Relaxed structures from a DFT study of Cl at the coincidence interface of Cu(111) with O-terminated α-quartz SiO2(0001)

They can include metastable forms and reference structures, such as a clean host or a free molecule. Learned potentials proposed many of the starting structures, and made any amorphous part.

A periodic cell (ClCu86O36Si15), relaxed in r2SCAN with the first 21 atoms held:
138
Lattice="7.585 4.3792 0 -7.585 4.3792 0 0.9284 1.6236 25.1475" pbc="T T T"
Si -5.202 5.273 21.644
Si -0.145 5.273 21.644
Si 4.911 5.273 21.644
O -0.626 3.957 22.442
O 4.431 3.957 22.442
O 1.903 8.336 22.442
O -5.014 6.44 22.781
O 0.042 6.44 22.781
O 5.099 6.44 22.781
Cu -2.304 3.803 23.806
Cu 2.752 3.803 23.806
Cu 0.224 8.182 23.806
Cu 0.218 3.717 24.172
Cu -6.228 5.935 24.248
Cu -3.625 5.899 24.156
Cu -1.172 5.935 24.248
Cu 1.432 5.899 24.156
Cu 3.885 5.936 24.248
Cu 6.489 5.899 24.156
Cu -2.31 8.096 24.172
Cu 2.747 8.097 24.172
Cu -2.046 1.409 1.003
Cu 0.515 1.426 1.012
Cu -3.317 3.567 0.986
Cu 1.742 3.568 0.986
Cu -4.57 5.787 1.001
Cu -2.011 5.808 1.016
Cu 0.487 5.782 1.006
Cu 3.041 5.801 1.018
Cu -0.786 7.946 0.986
Cu -5.824 3.578 1.067
Cu -0.77 3.58 1.07
Cu 4.293 3.58 1.072
Cu -2.051 2.871 3.083
Cu 0.5 2.869 3.094
Cu 3.017 2.867 3.077
Cu 1.76 5.046 3.07
Cu -5.823 5.062 3.068
Cu -3.295 5.057 3.061
Cu -0.767 5.061 3.084
Cu 4.29 5.062 3.085
Cu 6.813 5.057 3.059
Cu 0.486 7.242 3.075
Cu 3.03 7.245 3.095
Cu -2.018 7.251 3.105
Cu 1.763 2.15 5.136
Cu -0.797 2.155 5.116
Cu -4.556 4.337 5.131
Cu -2.038 4.34 5.145
Cu 3.025 4.33 5.144
Cu -3.283 6.533 5.123
Cu 1.753 6.497 5.118
Cu 0.486 8.71 5.115
Cu 0.492 4.334 5.156
Cu 5.553 4.343 5.159
Cu -0.761 6.521 5.165
Cu 4.284 6.522 5.164
Cu 0.412 1.461 7.099
Cu -4.477 5.844 7.144
Cu 1.757 7.895 7.107
Cu -3.272 3.602 7.229
Cu -0.777 3.617 7.21
Cu 1.767 3.634 7.228
Cu 4.286 3.619 7.219
Cu -2.024 5.792 7.218
Cu 3.029 5.786 7.211
Cu -0.778 7.982 7.227
Cu 0.492 5.794 7.256
Cu 5.548 5.798 7.255
Cl -5.84 5.075 8.892
Cu 0.448 2.917 9.275
Cu -0.784 5.055 9.282
Cu 4.268 5.059 9.285
Cu 3.035 7.199 9.275
Cu -2.031 7.258 9.261
Cu -2.021 2.887 9.356
Cu 3.084 2.942 9.389
Cu -3.21 5.087 9.389
Cu 1.775 5.072 9.35
Cu 6.788 5.081 9.392
Cu 0.494 7.226 9.393
Cu 1.702 2.073 11.267
Cu -4.645 4.325 11.265
Cu 0.423 4.321 11.262
Cu 5.465 4.311 11.271
Cu -0.84 6.458 11.271
Cu 4.238 6.468 11.264
Cu -0.797 2.114 11.505
Cu -2.099 4.287 11.498
Cu 2.955 4.29 11.498
Cu -3.368 6.493 11.517
Cu 1.72 6.52 11.492
Cu 0.37 8.624 11.603
Cu 3.588 7.588 13.349
Cu 1.019 3.213 13.351
Cu -1.484 7.598 13.374
O -0.536 2.267 13.519
O -2.433 4.13 13.488
O 2.591 4.117 13.482
O -3.048 6.673 13.52
O 2.025 6.659 13.501
O 0.088 8.477 13.593
Si 2.378 5.395 14.446
Si -2.676 5.402 14.451
Si 7.434 5.414 14.494
O 3.748 5.765 15.242
O 1.223 1.446 15.263
O -1.315 5.788 15.252
O -3.848 5.043 15.51
O 1.211 5.055 15.516
O 6.28 5.087 15.578
Si -5.228 5.315 16.299
Si -0.177 5.308 16.297
Si 4.871 5.323 16.318
O -0.634 3.912 16.962
O 4.432 3.924 16.986
O 1.889 8.299 16.956
O -5.022 6.467 17.405
O 0.013 6.471 17.395
O 5.029 6.501 17.404
Si -1.582 3.222 18.082
Si 3.487 3.218 18.095
Si 0.955 7.594 18.078
O 2.529 4.341 18.74
O -2.514 4.36 18.738
O 0.009 8.718 18.741
O -0.63 2.503 19.166
O -3.149 6.902 19.195
O 1.912 6.89 19.167
Si -2.666 5.513 19.866
Si 2.389 5.508 19.858
Si 7.445 5.504 19.858
O -6.287 5.758 20.541
O -1.228 5.763 20.546
O 3.828 5.756 20.54
O -3.765 5.023 20.936
O 1.291 5.03 20.933
O 6.348 5.025 20.934

A periodic cell (ClCu86O36Si15), relaxed in r2SCAN with the first 21 atoms held:
138
Lattice="7.585 4.3792 0 -7.585 4.3792 0 0.9284 1.6236 25.1475" pbc="T T T"
Si -5.202 5.273 21.644
Si -0.145 5.273 21.644
Si 4.911 5.273 21.644
O -0.626 3.957 22.442
O 4.431 3.957 22.442
O 1.903 8.336 22.442
O -5.014 6.44 22.781
O 0.042 6.44 22.781
O 5.099 6.44 22.781
Cu -2.304 3.803 23.806
Cu 2.752 3.803 23.806
Cu 0.224 8.182 23.806
Cu 0.218 3.717 24.172
Cu -6.228 5.935 24.248
Cu -3.625 5.899 24.156
Cu -1.172 5.935 24.248
Cu 1.432 5.899 24.156
Cu 3.885 5.936 24.248
Cu 6.489 5.899 24.156
Cu -2.31 8.096 24.172
Cu 2.747 8.097 24.172
Cu -2.053 1.408 1.007
Cu 0.504 1.425 1.021
Cu -3.323 3.569 0.989
Cu 1.733 3.569 0.989
Cu -4.581 5.788 1.006
Cu -2.023 5.805 1.021
Cu 0.476 5.787 1.008
Cu 3.033 5.804 1.021
Cu -0.794 7.949 0.99
Cu -5.833 3.58 1.073
Cu -0.776 3.582 1.074
Cu 4.281 3.58 1.074
Cu -2.06 2.87 3.087
Cu 0.486 2.871 3.105
Cu 2.997 2.869 3.086
Cu -5.841 5.063 3.085
Cu -3.314 5.057 3.071
Cu -0.783 5.065 3.088
Cu 1.744 5.056 3.074
Cu 4.275 5.062 3.088
Cu 6.8 5.058 3.076
Cu -2.039 7.25 3.107
Cu 0.47 7.248 3.09
Cu 3.015 7.248 3.105
Cu -0.797 2.149 5.146
Cu -2.058 4.34 5.143
Cu 3.002 4.334 5.145
Cu -3.322 6.525 5.142
Cu 1.735 6.52 5.148
Cu 0.47 8.715 5.147
Cu 1.738 2.146 5.157
Cu -4.584 4.338 5.151
Cu 0.474 4.341 5.157
Cu 5.534 4.339 5.162
Cu -0.785 6.527 5.168
Cu 4.27 6.523 5.16
Cu 0.455 1.422 7.2
Cu -3.322 3.613 7.217
Cu -0.806 3.623 7.206
Cu 1.734 3.616 7.221
Cu 4.263 3.609 7.207
Cu -4.59 5.803 7.217
Cu -2.062 5.807 7.204
Cu 0.47 5.805 7.246
Cu 3 5.791 7.204
Cu 5.526 5.804 7.241
Cu -0.791 7.996 7.246
Cu 1.723 7.985 7.201
Cu 0.438 2.89 9.233
Cu -5.888 5.067 9.233
Cu 2.977 7.248 9.231
Cu -2.05 2.899 9.309
Cu 3.006 2.897 9.29
Cu 4.244 5.049 9.281
Cu -3.319 5.086 9.28
Cu -0.834 5.085 9.284
Cu 1.751 5.091 9.312
Cu 6.786 5.093 9.341
Cu -2.077 7.261 9.28
Cu 0.477 7.271 9.344
Cu 1.703 2.144 11.189
Cu -4.636 4.342 11.183
Cu 0.425 4.37 11.213
Cu 4.231 6.499 11.213
Cu 5.477 4.353 11.285
Cu -0.816 6.517 11.286
Cu -0.81 2.184 11.446
Cu -2.102 4.328 11.405
Cu 2.957 4.325 11.428
Cu -3.397 6.494 11.38
Cu 0.492 8.762 11.386
Cu 1.717 6.542 11.458
Cu 1.125 3.285 13.28
Cu 3.486 7.608 13.28
O -2.498 4.076 13.379
O 2.704 4.174 13.44
O -3.066 6.586 13.432
Cl -1.491 7.675 13.377
O 0.128 8.676 13.399
O -0.471 2.426 13.476
O 1.934 6.678 13.509
Si -2.676 5.314 14.396
Si 2.394 5.422 14.424
Si 7.465 5.551 14.428
O 1.263 1.487 15.21
O -1.331 5.609 15.23
O 3.751 5.831 15.224
O -3.865 4.982 15.44
O 1.237 5.005 15.481
O 6.317 5.209 15.505
Si -5.209 5.331 16.259
Si -0.15 5.265 16.272
Si 4.905 5.381 16.269
O 4.492 3.974 16.944
O 1.876 8.346 16.948
O -0.534 3.897 17.031
O -4.947 6.499 17.329
O 0.02 6.498 17.297
O 5.057 6.541 17.372
Si 3.546 3.248 18.046
Si 0.947 7.596 18.043
Si -1.552 3.228 18.096
O 2.569 4.342 18.715
O -2.492 4.372 18.73
O -0.005 8.695 18.74
O 1.905 6.868 19.118
O -0.65 2.479 19.198
O -3.106 6.917 19.151
Si 2.393 5.502 19.837
Si -2.658 5.53 19.852
Si 7.438 5.476 19.865
O -6.294 5.74 20.541
O 3.823 5.76 20.54
O -1.23 5.772 20.552
O -3.773 5.049 20.91
O 1.283 5.029 20.906
O 6.345 4.997 20.944

A periodic cell (Cu87O36Si15), relaxed in r2SCAN with the first 21 atoms held:
138
Lattice="7.585 4.3792 0 -7.585 4.3792 0 0.9284 1.6236 25.1475" pbc="T T T"
Si -5.202 5.273 21.644
Si -0.145 5.273 21.644
Si 4.911 5.273 21.644
O -0.626 3.957 22.442
O 4.431 3.957 22.442
O 1.903 8.336 22.442
O -5.014 6.44 22.781
O 0.042 6.44 22.781
O 5.099 6.44 22.781
Cu -2.304 3.803 23.806
Cu 2.752 3.803 23.806
Cu 0.224 8.182 23.806
Cu 0.218 3.717 24.172
Cu -6.228 5.935 24.248
Cu -3.625 5.899 24.156
Cu -1.172 5.935 24.248
Cu 1.432 5.899 24.156
Cu 3.885 5.936 24.248
Cu 6.489 5.899 24.156
Cu -2.31 8.096 24.172
Cu 2.747 8.097 24.172
Cu -2.052 1.406 1.008
Cu 0.505 1.423 1.022
Cu -3.323 3.566 0.989
Cu 1.734 3.566 0.989
Cu -4.58 5.785 1.008
Cu -2.023 5.802 1.022
Cu 0.476 5.785 1.008
Cu 3.034 5.802 1.022
Cu -0.794 7.946 0.989
Cu -5.832 3.579 1.074
Cu -0.775 3.579 1.074
Cu 4.281 3.579 1.074
Cu -2.058 2.865 3.089
Cu 0.489 2.866 3.107
Cu 2.999 2.865 3.089
Cu -5.838 5.059 3.089
Cu -3.312 5.052 3.075
Cu -0.782 5.059 3.089
Cu 1.744 5.052 3.075
Cu 4.275 5.059 3.089
Cu 6.801 5.052 3.075
Cu -2.04 7.245 3.107
Cu 0.47 7.244 3.089
Cu 3.017 7.245 3.107
Cu -0.793 2.138 5.146
Cu -2.055 4.33 5.147
Cu 3.002 4.33 5.147
Cu -3.321 6.517 5.146
Cu 1.735 6.517 5.147
Cu 0.473 8.709 5.147
Cu 1.744 2.139 5.165
Cu -4.579 4.333 5.159
Cu 0.477 4.332 5.159
Cu 5.534 4.333 5.159
Cu -0.785 6.518 5.165
Cu 4.272 6.519 5.165
Cu 0.467 1.412 7.203
Cu -3.317 3.607 7.233
Cu -0.799 3.602 7.205
Cu 1.74 3.607 7.233
Cu 4.258 3.602 7.205
Cu -4.585 5.795 7.239
Cu -2.062 5.791 7.203
Cu 0.472 5.795 7.239
Cu 2.995 5.791 7.203
Cu 5.529 5.795 7.239
Cu -0.788 7.986 7.233
Cu 1.729 7.982 7.205
Cu 0.45 2.869 9.246
Cu -2.079 7.248 9.246
Cu 2.978 7.248 9.246
Cu -2.045 2.884 9.324
Cu 3.012 2.884 9.324
Cu -5.885 5.051 9.261
Cu -3.311 5.082 9.32
Cu -0.828 5.051 9.26
Cu 1.745 5.082 9.319
Cu 4.229 5.051 9.261
Cu 6.802 5.082 9.32
Cu 0.484 7.263 9.324
Cu 1.701 2.107 11.222
Cu -4.64 4.343 11.22
Cu 0.416 4.343 11.219
Cu 5.473 4.343 11.22
Cu -0.828 6.487 11.222
Cu 4.229 6.487 11.222
Cu -2.101 4.313 11.436
Cu 2.955 4.313 11.436
Cu 0.427 8.692 11.437
Cu -0.818 2.148 11.454
Cu -3.346 6.528 11.454
Cu 1.711 6.528 11.454
Cu 1.042 3.238 13.307
Cu -1.487 7.618 13.308
Cu 3.572 7.618 13.308
O -2.446 4.147 13.428
O 2.609 4.146 13.428
O 0.08 8.525 13.429
O -0.514 2.307 13.479
O -3.043 6.687 13.48
O 2.016 6.688 13.479
Si -2.668 5.413 14.406
Si 2.389 5.414 14.406
Si 7.446 5.414 14.406
O 1.232 1.401 15.2
O -1.299 5.779 15.203
O 3.759 5.777 15.201
O -3.832 5.048 15.474
O 1.224 5.051 15.474
O 6.283 5.053 15.477
Si -5.217 5.319 16.258
Si -0.161 5.318 16.259
Si 4.896 5.319 16.259
O -0.61 3.935 16.952
O 4.449 3.936 16.954
O 1.917 8.316 16.952
O -5.025 6.498 17.335
O 0.031 6.496 17.338
O 5.085 6.499 17.338
Si -1.556 3.219 18.056
Si 3.501 3.219 18.056
Si 0.972 7.598 18.056
O -2.506 4.33 18.734
O 2.55 4.33 18.733
O 0.021 8.708 18.735
O -0.61 2.492 19.139
O -3.14 6.872 19.14
O 1.919 6.872 19.139
Si -2.664 5.497 19.849
Si 2.393 5.497 19.848
Si 7.449 5.497 19.848
O -6.29 5.755 20.543
O -1.234 5.756 20.544
O 3.823 5.755 20.543
O -3.772 5.028 20.919
O 1.285 5.029 20.918
O 6.341 5.029 20.919

A slab (Cu87O36Si15), relaxed in r2SCAN with the first 21 atoms held:
138
Lattice="7.585 4.3792 0 -7.585 4.3792 0 0 0 38.24" pbc="T T F"
Si -5.202 5.273 15.037
Si -0.145 5.273 15.037
Si 4.911 5.273 15.037
O -5.682 3.957 15.834
O -0.626 3.957 15.834
O 4.431 3.957 15.834
O -2.486 2.061 16.173
O 2.571 2.061 16.173
O 0.042 6.44 16.173
Cu -2.304 3.803 17.198
Cu 2.752 3.803 17.198
Cu 0.224 8.182 17.198
Cu -1.096 1.52 17.548
Cu -3.624 5.899 17.548
Cu 1.432 5.899 17.548
Cu 1.357 1.556 17.64
Cu -4.838 3.717 17.564
Cu 0.219 3.717 17.564
Cu 5.275 3.717 17.564
Cu -1.172 5.935 17.64
Cu 3.885 5.936 17.64
O -0.527 1.849 6.503
O -3.052 6.223 6.503
O 2.001 6.226 6.503
O -0.756 3.027 7.58
O 4.3 3.024 7.577
O 1.771 7.404 7.579
Si -0.22 1.57 8.068
Si -2.748 5.947 8.068
Si 2.308 5.948 8.067
O 1.272 1.403 8.6
O -1.258 5.78 8.603
O 3.8 5.781 8.6
O -3.754 5.07 8.973
O 1.303 5.071 8.974
O 6.359 5.072 8.973
Si -5.202 5.306 9.664
Si -0.145 5.305 9.666
Si 4.911 5.306 9.665
O -5.661 3.917 10.355
O -0.601 3.915 10.357
O 4.453 3.917 10.357
O -2.516 2.099 10.774
O 2.542 2.098 10.775
O 0.014 6.475 10.777
Si -1.569 3.216 11.455
Si 3.488 3.216 11.455
Si 0.96 7.595 11.455
O -2.506 4.343 12.129
O 2.548 4.342 12.13
O 0.021 8.72 12.131
O -0.626 2.505 12.561
O -3.153 6.886 12.56
O 1.906 6.886 12.559
Si -0.14 1.125 13.244
Si -2.668 5.505 13.243
Si 2.389 5.505 13.243
O 1.289 1.381 13.95
O 3.818 5.76 13.949
O -1.239 5.761 13.95
O -3.767 5.026 14.327
O 1.29 5.027 14.327
O 6.347 5.026 14.328
Cu 0.137 0.809 19.529
Cu -2.39 5.188 19.531
Cu 2.666 5.187 19.53
Cu 1.41 7.406 19.55
Cu -3.618 3.045 19.562
Cu -1.117 3.028 19.55
Cu 1.437 3.044 19.562
Cu 3.94 3.025 19.551
Cu -4.899 5.201 19.614
Cu 0.159 5.199 19.616
Cu 5.213 5.198 19.614
Cu -1.091 7.425 19.563
Cu -2.374 2.297 21.628
Cu 0.152 2.291 21.62
Cu 2.682 2.299 21.628
Cu -6.178 4.483 21.627
Cu -3.632 4.485 21.645
Cu -1.12 4.483 21.631
Cu 3.935 4.481 21.632
Cu 6.48 4.486 21.65
Cu -2.373 6.671 21.619
Cu 0.153 6.677 21.627
Cu 2.682 6.67 21.614
Cu 1.426 4.482 21.651
Cu -1.11 1.57 23.704
Cu 1.42 1.566 23.691
Cu -4.902 3.755 23.684
Cu -2.369 3.755 23.701
Cu 0.154 3.755 23.693
Cu 2.687 3.751 23.711
Cu 5.211 3.754 23.693
Cu -3.634 5.949 23.693
Cu -1.105 5.946 23.699
Cu 1.422 5.948 23.694
Cu 3.949 5.944 23.691
Cu 0.159 8.134 23.701
Cu -3.633 3.026 25.749
Cu -4.898 5.219 25.75
Cu 0.156 0.84 25.762
Cu -1.107 3.031 25.77
Cu 1.419 3.023 25.764
Cu 3.954 3.024 25.77
Cu -2.367 5.219 25.763
Cu 0.163 5.217 25.766
Cu 2.687 5.214 25.763
Cu 5.21 5.216 25.766
Cu -1.104 7.409 25.765
Cu 1.422 7.405 25.755
Cu -2.364 2.299 27.834
Cu 0.159 2.301 27.828
Cu 2.691 2.301 27.833
Cu -6.159 4.491 27.807
Cu -3.627 4.49 27.805
Cu -1.098 4.494 27.827
Cu 1.43 4.485 27.828
Cu 3.954 4.485 27.828
Cu 6.482 4.493 27.827
Cu -2.359 6.679 27.827
Cu 0.163 6.679 27.834
Cu 2.693 6.677 27.807
Cu -4.894 3.761 29.805
Cu -1.081 1.559 29.904
Cu 1.418 1.611 29.88
Cu -2.328 3.746 29.881
Cu 0.162 3.76 29.872
Cu 2.691 3.784 29.905
Cu 5.22 3.759 29.872
Cu -1.122 5.937 29.903
Cu 1.398 5.925 29.881
Cu 3.986 5.922 29.881
Cu -3.623 5.99 29.877
Cu 0.126 8.126 29.883
Cu -6.109 4.473 31.745
Cu -3.669 4.473 31.745
Cu 2.698 6.736 31.744

A slab (ClCu86O36Si15), relaxed in r2SCAN with the first 21 atoms held:
138
Lattice="7.585 4.3792 0 -7.585 4.3792 0 0 0 38.24" pbc="T T F"
Si -5.202 5.273 15.037
Si -0.145 5.273 15.037
Si 4.911 5.273 15.037
O -5.682 3.957 15.834
O -0.626 3.957 15.834
O 4.431 3.957 15.834
O -2.486 2.061 16.173
O 2.571 2.061 16.173
O 0.042 6.44 16.173
Cu -2.304 3.803 17.198
Cu 2.752 3.803 17.198
Cu 0.224 8.182 17.198
Cu -1.096 1.52 17.548
Cu -3.625 5.899 17.548
Cu 1.432 5.899 17.548
Cu 1.357 1.556 17.64
Cu -4.838 3.718 17.564
Cu 0.218 3.717 17.564
Cu 5.275 3.717 17.564
Cu -1.172 5.935 17.64
Cu 3.885 5.936 17.64
O -0.529 1.844 6.508
O -3.055 6.222 6.508
O 1.999 6.222 6.508
O -0.757 3.022 7.585
O 4.3 3.022 7.584
O 1.771 7.401 7.585
Si -0.219 1.566 8.072
Si -2.747 5.945 8.072
Si 2.309 5.944 8.072
O 1.273 1.399 8.601
O -1.255 5.779 8.604
O 3.802 5.777 8.601
O -3.752 5.068 8.979
O 1.305 5.067 8.979
O 6.362 5.068 8.979
Si -5.201 5.303 9.667
Si -0.144 5.302 9.668
Si 4.912 5.303 9.668
O -5.661 3.915 10.358
O -0.603 3.913 10.359
O 4.453 3.914 10.359
O -2.517 2.096 10.777
O 2.54 2.096 10.777
O 0.013 6.474 10.779
Si -1.57 3.214 11.457
Si 3.487 3.214 11.456
Si 0.959 7.593 11.457
O -2.508 4.341 12.131
O 2.548 4.34 12.131
O 0.02 8.719 12.132
O -0.625 2.504 12.561
O -3.153 6.884 12.56
O 1.904 6.884 12.561
Si -0.14 1.124 13.244
Si -2.668 5.504 13.244
Si 2.389 5.504 13.244
O 1.289 1.38 13.95
O -1.238 5.76 13.949
O 3.818 5.76 13.949
O -3.767 5.025 14.327
O 1.29 5.026 14.328
O 6.346 5.025 14.328
Cu 0.137 0.81 19.53
Cu -1.119 3.028 19.548
Cu 3.939 3.027 19.549
Cu -2.391 5.188 19.53
Cu 2.666 5.188 19.53
Cu 1.411 7.406 19.549
Cu -3.62 3.046 19.562
Cu 1.436 3.045 19.562
Cu -4.898 5.2 19.614
Cu 0.158 5.199 19.614
Cu 5.214 5.199 19.613
Cu -1.09 7.426 19.561
Cu -2.376 2.299 21.622
Cu 0.15 2.292 21.619
Cu 2.682 2.299 21.623
Cu -6.179 4.484 21.625
Cu -3.63 4.486 21.649
Cu -1.122 4.484 21.63
Cu 1.423 4.483 21.649
Cu 3.934 4.483 21.63
Cu -2.373 6.673 21.618
Cu 0.153 6.678 21.623
Cu 2.681 6.669 21.618
Cu 6.48 4.488 21.65
Cu -1.117 1.574 23.701
Cu 1.419 1.568 23.685
Cu -4.903 3.755 23.68
Cu -2.368 3.753 23.703
Cu 0.149 3.755 23.692
Cu 2.686 3.75 23.707
Cu 5.209 3.759 23.692
Cu -1.105 5.948 23.695
Cu 1.417 5.946 23.694
Cu 3.95 5.944 23.693
Cu -3.635 5.953 23.693
Cu 0.157 8.134 23.696
Cu 0.15 0.844 25.746
Cu -3.636 3.027 25.749
Cu -4.898 5.219 25.742
Cu 1.422 7.405 25.748
Cu -1.11 3.031 25.785
Cu 1.414 3.024 25.756
Cu 3.955 3.03 25.771
Cu -2.365 5.221 25.756
Cu 0.157 5.212 25.768
Cu 2.686 5.213 25.756
Cu 5.209 5.219 25.782
Cu -1.107 7.414 25.757
Cu -2.384 2.31 27.841
Cu 0.162 2.296 27.83
Cu 2.69 2.298 27.805
Cu -6.165 4.494 27.786
Cu -3.629 4.495 27.8
Cu -1.104 4.501 27.844
Cu 1.43 4.478 27.83
Cu 3.944 4.485 27.845
Cu 6.489 4.492 27.831
Cu -2.354 6.682 27.828
Cu 0.164 6.679 27.807
Cu 2.687 6.675 27.802
Cu -4.878 3.752 29.814
Cu -1.117 1.579 29.863
Cu 1.421 1.58 29.865
Cu 2.687 3.734 29.904
Cu -2.371 3.778 29.887
Cu 0.152 3.754 29.87
Cu 5.218 3.771 29.87
Cu 1.417 5.921 29.866
Cu 3.934 5.945 29.887
Cu -3.609 5.973 29.861
Cu -1.083 5.964 29.902
Cu 0.154 8.137 29.87
Cu -4.846 5.213 31.754
Cu 1.48 7.377 31.757
Cl -5.505 4.125 33.555

A slab (Cu87O36Si15), relaxed in r2SCAN with the first 21 atoms held:
138
Lattice="7.585 4.3792 0 -7.585 4.3792 0 0 0 38.24" pbc="T T F"
Si -5.202 5.273 15.037
Si -0.145 5.273 15.037
Si 4.911 5.273 15.037
O -5.682 3.957 15.834
O -0.626 3.957 15.834
O 4.431 3.957 15.834
O -2.486 2.061 16.173
O 2.571 2.061 16.173
O 0.042 6.44 16.173
Cu -2.304 3.803 17.198
Cu 2.752 3.803 17.198
Cu 0.224 8.182 17.198
Cu -1.096 1.52 17.548
Cu -3.625 5.899 17.548
Cu 1.432 5.899 17.548
Cu 1.357 1.556 17.64
Cu -4.838 3.718 17.564
Cu 0.218 3.717 17.564
Cu 5.275 3.717 17.564
Cu -1.172 5.935 17.64
Cu 3.885 5.936 17.64
O -0.53 1.845 6.506
O -3.058 6.222 6.505
O 1.998 6.223 6.505
O -0.759 3.023 7.582
O 4.297 3.022 7.581
O 1.769 7.402 7.581
Si -0.221 1.567 8.07
Si -2.749 5.946 8.069
Si 2.307 5.946 8.069
O 1.272 1.401 8.6
O -1.257 5.78 8.6
O 3.8 5.781 8.6
O -3.753 5.069 8.977
O 1.303 5.07 8.977
O 6.36 5.069 8.977
Si -5.203 5.304 9.666
Si -0.146 5.304 9.665
Si 4.911 5.304 9.665
O -5.662 3.914 10.355
O -0.605 3.914 10.355
O 4.451 3.914 10.355
O -2.517 2.095 10.777
O 2.539 2.095 10.777
O 0.011 6.474 10.777
Si -1.57 3.214 11.454
Si 3.487 3.214 11.454
Si 0.958 7.593 11.455
O -2.508 4.34 12.13
O 2.549 4.34 12.13
O 0.02 8.719 12.13
O -0.623 2.504 12.557
O -3.151 6.884 12.557
O 1.904 6.883 12.557
Si -0.14 1.125 13.242
Si -2.668 5.504 13.242
Si 2.389 5.504 13.242
O 1.289 1.38 13.949
O -1.238 5.759 13.948
O 3.818 5.759 13.948
O -3.767 5.026 14.326
O 1.29 5.026 14.327
O 6.345 5.026 14.326
Cu 0.137 0.809 19.529
Cu -1.119 3.028 19.549
Cu -2.391 5.188 19.531
Cu 2.665 5.188 19.53
Cu 1.409 7.406 19.549
Cu -3.621 3.045 19.562
Cu 1.435 3.045 19.563
Cu 3.938 3.027 19.551
Cu -4.899 5.2 19.614
Cu 0.157 5.199 19.616
Cu 5.213 5.199 19.615
Cu -1.092 7.425 19.563
Cu -2.377 2.299 21.625
Cu 0.149 2.291 21.619
Cu 2.68 2.298 21.625
Cu -6.18 4.483 21.626
Cu -3.633 4.485 21.649
Cu -1.124 4.483 21.632
Cu 3.932 4.483 21.632
Cu -2.375 6.672 21.619
Cu 0.152 6.678 21.625
Cu 2.68 6.669 21.618
Cu 1.423 4.483 21.651
Cu 6.479 4.487 21.651
Cu -1.117 1.573 23.703
Cu 1.417 1.566 23.689
Cu 2.683 3.749 23.709
Cu -4.906 3.755 23.684
Cu -2.372 3.753 23.705
Cu 0.149 3.753 23.693
Cu 5.207 3.758 23.692
Cu -1.107 5.947 23.697
Cu 1.416 5.947 23.697
Cu 3.947 5.944 23.694
Cu -3.638 5.951 23.696
Cu 0.156 8.133 23.7
Cu 0.149 0.842 25.753
Cu -3.639 3.026 25.753
Cu -1.113 3.031 25.782
Cu 1.412 3.023 25.76
Cu 3.952 3.028 25.772
Cu -4.902 5.217 25.75
Cu -2.368 5.22 25.757
Cu 0.155 5.212 25.769
Cu 2.683 5.212 25.757
Cu 5.206 5.218 25.778
Cu -1.109 7.413 25.759
Cu 1.42 7.405 25.756
Cu -2.385 2.308 27.839
Cu 0.157 2.297 27.831
Cu 2.687 2.296 27.813
Cu -6.167 4.492 27.8
Cu -3.628 4.494 27.804
Cu -1.106 4.499 27.842
Cu 1.427 4.479 27.83
Cu 3.941 4.484 27.842
Cu 6.482 4.492 27.831
Cu -2.358 6.68 27.828
Cu 0.162 6.679 27.814
Cu 2.685 6.67 27.806
Cu -4.871 3.744 29.81
Cu -1.124 1.58 29.865
Cu 1.408 1.585 29.872
Cu 2.684 3.735 29.904
Cu -2.37 3.776 29.89
Cu 0.148 3.757 29.872
Cu 5.211 3.768 29.872
Cu 1.416 5.92 29.874
Cu 3.934 5.94 29.89
Cu -3.611 5.971 29.87
Cu -1.088 5.962 29.903
Cu 0.14 8.141 29.874
Cu -4.89 5.167 31.749
Cu 1.484 7.437 31.752
Cu -5.637 4.198 33.715
